Relaxed structures from a DFT study of the step AsH3(g) → AsH2* + H* (at neighbouring atoms of two dimers in one row (bare Ge and bare Ge)) on clean Si(001)-2×1

They can include metastable forms, forms that only their symmetry keeps from distorting, and reference structures, such as a clean host or a free molecule. Many lattices were held, and may come from another functional. Learned potentials proposed many of the starting structures, and made any amorphous part.

A slab (1 As, 2 Ge, 35 H and 110 Si atoms), relaxed in r2SCAN+rVV10 with the first 64 atoms held:
148
Lattice="15.3748 0 0 0 15.3748 0 0 0 22" pbc="T T F"
H 1.922 0.789 4.75
H 5.766 0.789 4.75
H 9.609 0.789 4.75
H 13.453 0.789 4.75
H 1.922 3.055 4.75
H 5.766 3.055 4.75
H 9.609 3.055 4.75
H 13.453 3.055 4.75
H 1.922 4.633 4.75
H 5.766 4.633 4.75
H 9.609 4.633 4.75
H 13.453 4.633 4.75
H 1.922 6.899 4.75
H 5.766 6.899 4.75
H 9.609 6.899 4.75
H 13.453 6.899 4.75
H 1.922 8.476 4.75
H 5.766 8.476 4.75
H 9.609 8.476 4.75
H 13.453 8.476 4.75
H 1.922 10.742 4.75
H 5.766 10.742 4.75
H 9.609 10.742 4.75
H 13.453 10.742 4.75
H 1.922 12.32 4.75
H 5.766 12.32 4.75
H 9.609 12.32 4.75
H 13.453 12.32 4.75
H 1.922 14.586 4.75
H 5.766 14.586 4.75
H 9.609 14.586 4.75
H 13.453 14.586 4.75
Si 1.922 1.922 5.718
Si 5.766 1.922 5.718
Si 9.609 1.922 5.718
Si 13.453 1.922 5.718
Si 1.922 5.766 5.718
Si 5.766 5.766 5.718
Si 9.609 5.766 5.718
Si 13.453 5.766 5.718
Si 1.922 9.609 5.718
Si 5.766 9.609 5.718
Si 9.609 9.609 5.718
Si 13.453 9.609 5.718
Si 1.922 13.453 5.718
Si 5.766 13.453 5.718
Si 9.609 13.453 5.718
Si 13.453 13.453 5.718
Si 0 1.922 7.077
Si 3.844 1.922 7.077
Si 7.687 1.922 7.077
Si 11.531 1.922 7.077
Si 0 5.766 7.077
Si 3.844 5.766 7.077
Si 7.687 5.766 7.077
Si 11.531 5.766 7.077
Si 0 9.609 7.077
Si 3.844 9.609 7.077
Si 7.687 9.609 7.077
Si 11.531 9.609 7.077
Si 0 13.453 7.077
Si 3.844 13.453 7.077
Si 7.687 13.453 7.077
Si 11.531 13.453 7.077
Si 3.898 0.003 8.422
Si 11.588 -0.001 8.432
Si 15.357 0.002 8.428
Si 3.862 3.844 8.435
Si 7.629 3.845 8.435
Si 11.544 3.841 8.435
Si 15.311 3.843 8.43
Si 3.908 7.685 8.426
Si 7.681 7.693 8.448
Si 11.588 7.691 8.439
Si 15.362 7.685 8.432
Si 3.862 11.531 8.431
Si 7.632 11.528 8.433
Si 11.552 11.53 8.431
Si 15.315 11.531 8.426
Si 7.666 15.373 8.431
Si 1.949 0.003 9.684
Si 9.632 0.001 9.693
Si 1.89 3.846 9.687
Si 9.582 3.853 9.699
Si 1.957 7.683 9.686
Si 9.647 7.694 9.728
Si 1.894 11.529 9.685
Si 9.59 11.509 9.693
Si 5.779 0.015 9.87
Si 13.482 0.009 9.878
Si 13.424 3.844 9.884
Si 5.738 3.852 9.89
Si 5.787 7.677 9.884
Si 13.485 7.677 9.881
Si 5.74 11.526 9.883
Si 13.431 11.528 9.88
Si 1.918 1.923 11.011
Si 9.604 1.92 11.021
Si 1.923 5.765 11.018
Si 9.592 5.762 11.036
Si 1.923 9.607 11.009
Si 9.611 13.435 10.995
Si 1.917 13.454 11.004
Si 9.599 9.63 11.067
Si 5.759 1.926 11.291
Si 13.449 1.924 11.293
Si 5.779 5.765 11.309
Si 13.444 5.759 11.294
Si 5.749 9.6 11.284
Si 13.468 9.601 11.277
Si 5.727 13.468 11.259
Si 13.469 13.459 11.271
Si 3.732 1.82 12.543
Si 11.42 1.83 12.546
Si 0.101 2.03 12.545
Si 0.098 5.656 12.543
Si 7.812 5.698 12.541
Si 3.744 5.873 12.548
Si 3.734 9.497 12.546
Si 7.764 9.56 12.524
Si 0.109 9.711 12.537
Si 0.107 13.349 12.539
Si 7.756 13.467 12.476
Si 3.724 13.567 12.543
Si 11.444 13.568 12.509
Si 7.775 2.058 12.557
Si 11.423 5.873 12.553
Si 11.477 9.452 12.568
Si 0.987 0.004 13.277
Si 8.696 0.061 13.271
Si 2.853 3.85 13.28
Si 10.522 3.859 13.273
Si 0.982 7.681 13.279
Si 2.852 11.53 13.27
Si 10.759 11.505 13.301
Ge 8.372 11.531 13.735
Ge 8.429 7.649 13.806
Si 3.212 0.006 14.003
Si 0.627 3.844 14.001
Si 8.3 3.872 13.978
Si 3.206 7.684 14.002
Si 10.919 7.665 14.033
Si 0.627 11.53 13.991
Si 10.917 15.372 13.986
H 8.018 11.591 15.226
H 6.018 7.491 15.457
As 7.403 7.794 16.024
H 7.664 6.317 16.284

A slab (1 As, 2 Ge, 35 H and 110 Si atoms), relaxed in rev-vdW-DF2 with the first 64 atoms held:
148
Lattice="15.3748 0 0 0 15.3748 0 0 0 22" pbc="T T F"
H 1.922 0.789 4.75
H 5.766 0.789 4.75
H 9.609 0.789 4.75
H 13.453 0.789 4.75
H 1.922 3.055 4.75
H 5.766 3.055 4.75
H 9.609 3.055 4.75
H 13.453 3.055 4.75
H 1.922 4.633 4.75
H 5.766 4.633 4.75
H 9.609 4.633 4.75
H 13.453 4.633 4.75
H 1.922 6.899 4.75
H 5.766 6.899 4.75
H 9.609 6.899 4.75
H 13.453 6.899 4.75
H 1.922 8.476 4.75
H 5.766 8.476 4.75
H 9.609 8.476 4.75
H 13.453 8.476 4.75
H 1.922 10.742 4.75
H 5.766 10.742 4.75
H 9.609 10.742 4.75
H 13.453 10.742 4.75
H 1.922 12.32 4.75
H 5.766 12.32 4.75
H 9.609 12.32 4.75
H 13.453 12.32 4.75
H 1.922 14.586 4.75
H 5.766 14.586 4.75
H 9.609 14.586 4.75
H 13.453 14.586 4.75
Si 1.922 1.922 5.718
Si 5.766 1.922 5.718
Si 9.609 1.922 5.718
Si 13.453 1.922 5.718
Si 1.922 5.766 5.718
Si 5.766 5.766 5.718
Si 9.609 5.766 5.718
Si 13.453 5.766 5.718
Si 1.922 9.609 5.718
Si 5.766 9.609 5.718
Si 9.609 9.609 5.718
Si 13.453 9.609 5.718
Si 1.922 13.453 5.718
Si 5.766 13.453 5.718
Si 9.609 13.453 5.718
Si 13.453 13.453 5.718
Si 0 1.922 7.077
Si 3.844 1.922 7.077
Si 7.687 1.922 7.077
Si 11.531 1.922 7.077
Si 0 5.766 7.077
Si 3.844 5.766 7.077
Si 7.687 5.766 7.077
Si 11.531 5.766 7.077
Si 0 9.609 7.077
Si 3.844 9.609 7.077
Si 7.687 9.609 7.077
Si 11.531 9.609 7.077
Si 0 13.453 7.077
Si 3.844 13.453 7.077
Si 7.687 13.453 7.077
Si 11.531 13.453 7.077
Si 3.897 0.004 8.435
Si 11.588 -0.001 8.445
Si 15.358 0.002 8.44
Si 3.861 3.844 8.447
Si 7.629 3.845 8.449
Si 11.543 3.84 8.447
Si 15.311 3.843 8.443
Si 3.908 7.685 8.44
Si 15.363 7.685 8.444
Si 3.862 11.531 8.443
Si 7.633 11.529 8.446
Si 11.552 11.53 8.442
Si 15.316 11.531 8.44
Si 7.667 15.373 8.443
Si 7.681 7.693 8.458
Si 11.589 7.69 8.451
Si 1.947 0.003 9.711
Si 9.631 0.002 9.719
Si 1.891 3.846 9.713
Si 9.583 3.854 9.725
Si 1.956 7.683 9.712
Si 1.896 11.529 9.711
Si 9.593 11.509 9.719
Si 9.647 7.693 9.751
Si 5.78 0.017 9.889
Si 13.483 0.01 9.898
Si 13.423 3.844 9.904
Si 5.736 3.853 9.91
Si 5.788 7.677 9.904
Si 13.487 7.676 9.9
Si 5.74 11.526 9.903
Si 13.43 11.528 9.899
Si 1.917 1.923 11.049
Si 1.923 9.607 11.047
Si 9.611 13.436 11.032
Si 1.917 13.454 11.041
Si 9.605 1.921 11.059
Si 1.922 5.765 11.056
Si 9.593 5.762 11.073
Si 9.598 9.628 11.102
Si 5.758 1.926 11.319
Si 13.448 1.925 11.322
Si 5.779 5.765 11.339
Si 13.441 5.758 11.323
Si 5.746 9.599 11.311
Si 13.467 9.601 11.302
Si 5.722 13.47 11.285
Si 13.47 13.46 11.298
Si 7.748 13.473 12.518
Si 3.737 1.811 12.59
Si 11.426 1.822 12.594
Si 0.095 2.039 12.592
Si 7.77 2.072 12.602
Si 0.091 5.645 12.588
Si 7.81 5.688 12.586
Si 3.748 5.883 12.594
Si 11.427 5.883 12.601
Si 11.479 9.437 12.608
Si 3.737 9.487 12.593
Si 7.759 9.551 12.567
Si 0.102 9.719 12.582
Si 0.102 13.339 12.585
Si 3.728 13.576 12.59
Si 11.45 13.583 12.553
Si 0.989 0.003 13.325
Si 8.702 0.07 13.321
Si 2.85 3.85 13.329
Si 10.517 3.858 13.321
Si 0.982 7.68 13.326
Si 2.849 11.529 13.318
Si 10.766 11.507 13.347
Ge 8.362 11.531 13.787
Ge 8.439 7.641 13.865
Si 3.229 0.006 14.095
Si 10.939 -0.001 14.081
Si 0.607 3.844 14.092
Si 8.281 3.874 14.068
Si 3.223 7.683 14.094
Si 10.95 7.664 14.13
Si 0.607 11.528 14.082
H 8.009 11.593 15.294
H 5.979 7.519 15.492
As 7.376 7.774 16.096
H 7.59 6.267 16.321

A slab (1 As, 2 Ge, 35 H and 110 Si atoms), relaxed in PBEsol with the first 64 atoms held:
148
Lattice="15.3748 0 0 0 15.3748 0 0 0 22" pbc="T T F"
H 1.922 0.789 4.75
H 5.766 0.789 4.75
H 9.609 0.789 4.75
H 13.453 0.789 4.75
H 1.922 3.055 4.75
H 5.766 3.055 4.75
H 9.609 3.055 4.75
H 13.453 3.055 4.75
H 1.922 4.633 4.75
H 5.766 4.633 4.75
H 9.609 4.633 4.75
H 13.453 4.633 4.75
H 1.922 6.899 4.75
H 5.766 6.899 4.75
H 9.609 6.899 4.75
H 13.453 6.899 4.75
H 1.922 8.476 4.75
H 5.766 8.476 4.75
H 9.609 8.476 4.75
H 13.453 8.476 4.75
H 1.922 10.742 4.75
H 5.766 10.742 4.75
H 9.609 10.742 4.75
H 13.453 10.742 4.75
H 1.922 12.32 4.75
H 5.766 12.32 4.75
H 9.609 12.32 4.75
H 13.453 12.32 4.75
H 1.922 14.586 4.75
H 5.766 14.586 4.75
H 9.609 14.586 4.75
H 13.453 14.586 4.75
Si 1.922 1.922 5.718
Si 5.766 1.922 5.718
Si 9.609 1.922 5.718
Si 13.453 1.922 5.718
Si 1.922 5.766 5.718
Si 5.766 5.766 5.718
Si 9.609 5.766 5.718
Si 13.453 5.766 5.718
Si 1.922 9.609 5.718
Si 5.766 9.609 5.718
Si 9.609 9.609 5.718
Si 13.453 9.609 5.718
Si 1.922 13.453 5.718
Si 5.766 13.453 5.718
Si 9.609 13.453 5.718
Si 13.453 13.453 5.718
Si 0 1.922 7.077
Si 3.844 1.922 7.077
Si 7.687 1.922 7.077
Si 11.531 1.922 7.077
Si 0 5.766 7.077
Si 3.844 5.766 7.077
Si 7.687 5.766 7.077
Si 11.531 5.766 7.077
Si 0 9.609 7.077
Si 3.844 9.609 7.077
Si 7.687 9.609 7.077
Si 11.531 9.609 7.077
Si 0 13.453 7.077
Si 3.844 13.453 7.077
Si 7.687 13.453 7.077
Si 11.531 13.453 7.077
Si 3.903 0.004 8.422
Si 7.668 -0.001 8.43
Si 11.593 0 8.433
Si 15.359 0.002 8.427
Si 3.861 3.844 8.434
Si 7.624 3.844 8.436
Si 11.544 3.84 8.434
Si 15.305 3.844 8.431
Si 3.915 7.685 8.426
Si 7.684 7.693 8.447
Si 11.594 7.691 8.44
Si 15.363 7.685 8.431
Si 3.862 11.531 8.431
Si 7.628 11.529 8.433
Si 11.552 11.529 8.43
Si 15.309 11.53 8.429
Si 1.95 0.004 9.684
Si 9.633 0.001 9.695
Si 1.888 3.846 9.688
Si 9.581 3.851 9.698
Si 1.959 7.683 9.684
Si 9.651 7.697 9.729
Si 1.892 11.528 9.686
Si 9.588 11.507 9.691
Si 5.785 0.019 9.868
Si 13.487 0.011 9.879
Si 13.419 3.846 9.886
Si 5.734 3.852 9.89
Si 5.794 7.678 9.882
Si 13.49 7.677 9.882
Si 5.738 11.526 9.883
Si 13.425 11.526 9.884
Si 1.918 1.923 11.015
Si 9.604 1.92 11.028
Si 1.924 5.767 11.022
Si 9.6 5.76 11.035
Si 1.923 9.605 11.013
Si 9.612 13.434 10.996
Si 1.917 13.454 11.007
Si 9.602 9.632 11.074
Si 5.761 1.927 11.288
Si 13.449 1.926 11.291
Si 5.782 5.766 11.303
Si 13.445 5.761 11.295
Si 5.747 9.599 11.28
Si 13.469 9.598 11.278
Si 5.721 13.472 11.251
Si 13.471 13.461 11.267
Si 3.737 1.804 12.541
Si 11.425 1.814 12.549
Si 0.098 2.048 12.545
Si 0.099 5.641 12.545
Si 7.815 5.685 12.532
Si 3.751 5.893 12.544
Si 3.737 9.478 12.544
Si 7.76 9.556 12.526
Si 0.109 9.722 12.541
Si 0.105 13.331 12.538
Si 7.749 13.476 12.467
Si 3.726 13.587 12.544
Si 11.447 13.593 12.505
Si 7.771 2.089 12.562
Si 11.428 5.888 12.56
Si 11.478 9.428 12.573
Si 0.999 0.005 13.229
Si 8.716 0.08 13.227
Si 2.843 3.852 13.23
Si 10.506 3.859 13.224
Si 1.007 7.679 13.242
Si 2.843 11.529 13.22
Si 10.747 11.505 13.233
Ge 8.375 11.537 13.717
Ge 8.427 7.638 13.798
Si 3.208 0.009 14.03
Si 0.633 3.845 14.025
Si 8.3 3.886 14.01
Si 3.224 7.684 14.036
Si 0.634 11.529 14.015
Si 10.92 15.373 14.021
Si 10.909 7.661 14.067
H 8.062 11.602 15.226
H 5.971 7.537 15.379
As 7.368 7.693 16.011
H 7.516 6.168 16.12
